Relaxed structures: R-3m Ba2PCl(0001) on P-3m1 BaMg2Sb2(0001)

2 cells of Ba2PCl(0001) on 2 of BaMg2Sb2(0001), with [2-1-10] along [11-20]; the film is strained by +2.8% and +2.8% in the plane and −2.3% along its normal. The learned potential PET-MAD placed the film on the substrate, for up to three pairs of terminations. DFT then relaxed up to 6 Å on each side of the interface, with the rest of the substrate held and the rest of the film rigid, and the same atoms of each slab alone.

The interface (18 Ba, 6 Cl, 12 Mg, 6 P and 12 Sb atoms), relaxed in r2SCAN+rVV10:
54
Lattice="4.7759 0 0 0 8.2721 0 0 0 60.48" pbc="T T F"
Mg 2.384 1.381 7.514
Mg 4.771 5.517 7.514
Sb 4.774 2.758 8.047
Sb 2.386 6.894 8.047
Ba 0.001 0.003 10.352
Ba 2.389 4.139 10.352
Sb 2.388 1.379 12.534
Sb 0 5.515 12.534
Mg 0 2.757 13.412
Mg 2.388 6.893 13.412
Mg 2.388 1.379 15.43
Mg 0 5.515 15.43
Sb 0 2.757 16.308
Sb 2.388 6.893 16.308
Ba 0 0 18.495
Ba 2.388 4.136 18.495
Sb 2.388 1.379 20.683
Sb 0 5.515 20.683
Mg 0 2.757 21.561
Mg 2.388 6.893 21.561
Mg 2.388 1.379 23.579
Mg 0 5.515 23.579
Sb 0 2.757 24.457
Sb 2.388 6.893 24.457
Ba 2.387 4.145 26.609
Ba 4.775 -0.001 26.664
Sb 4.774 5.51 28.814
Sb 2.387 1.405 29.041
Mg 4.775 2.806 29.404
Mg 2.386 6.854 29.545
Cl 2.38 6.78 31.916
Ba 2.38 1.252 33.291
Ba 4.768 5.434 33.293
P 2.379 3.998 34.953
P 4.767 8.192 34.953
Ba 4.767 2.655 36.588
Ba 2.379 6.782 36.569
Cl 2.379 1.275 38.54
Cl 4.767 5.411 38.54
Ba 2.379 4.032 40.535
Ba 4.767 8.168 40.535
P 4.767 2.654 42.178
P 2.379 6.79 42.178
Ba 2.379 1.275 43.819
Ba 4.767 5.411 43.819
Cl 2.379 4.032 45.814
Cl 4.767 8.168 45.814
Ba 4.766 2.719 47.848
Ba 2.377 6.732 47.89
P 2.376 1.27 49.424
P 4.765 5.427 49.564
Ba 4.765 0.04 51.065
Ba 2.379 3.878 51.232
Cl 4.768 2.569 52.875

The strained slab of R-3m Ba2PCl(0001) alone (12 Ba, 6 Cl and 6 P atoms), relaxed in r2SCAN+rVV10:
24
Lattice="4.7759 0 0 0 8.2721 0 0 0 34.56" pbc="T T F"
Cl 2.372 6.905 6.646
Ba 4.76 5.601 8.258
Ba 2.371 1.168 8.436
P 2.371 4.048 9.924
P 4.759 8.208 10.075
Ba 4.759 2.734 11.615
Ba 2.372 6.765 11.666
Cl 2.373 1.309 13.641
Cl 4.761 5.445 13.641
Ba 2.373 4.066 15.636
Ba 4.761 8.202 15.636
P 4.761 2.688 17.278
P 2.373 6.824 17.278
Ba 2.373 1.309 18.919
Ba 4.761 5.445 18.919
Cl 2.373 4.066 20.914
Cl 4.761 8.202 20.914
Ba 4.76 2.753 22.948
Ba 2.37 6.766 22.991
P 2.37 1.304 24.524
P 4.759 5.461 24.664
Ba 4.759 0.074 26.165
Ba 2.373 3.912 26.333
Cl 4.762 2.603 27.975
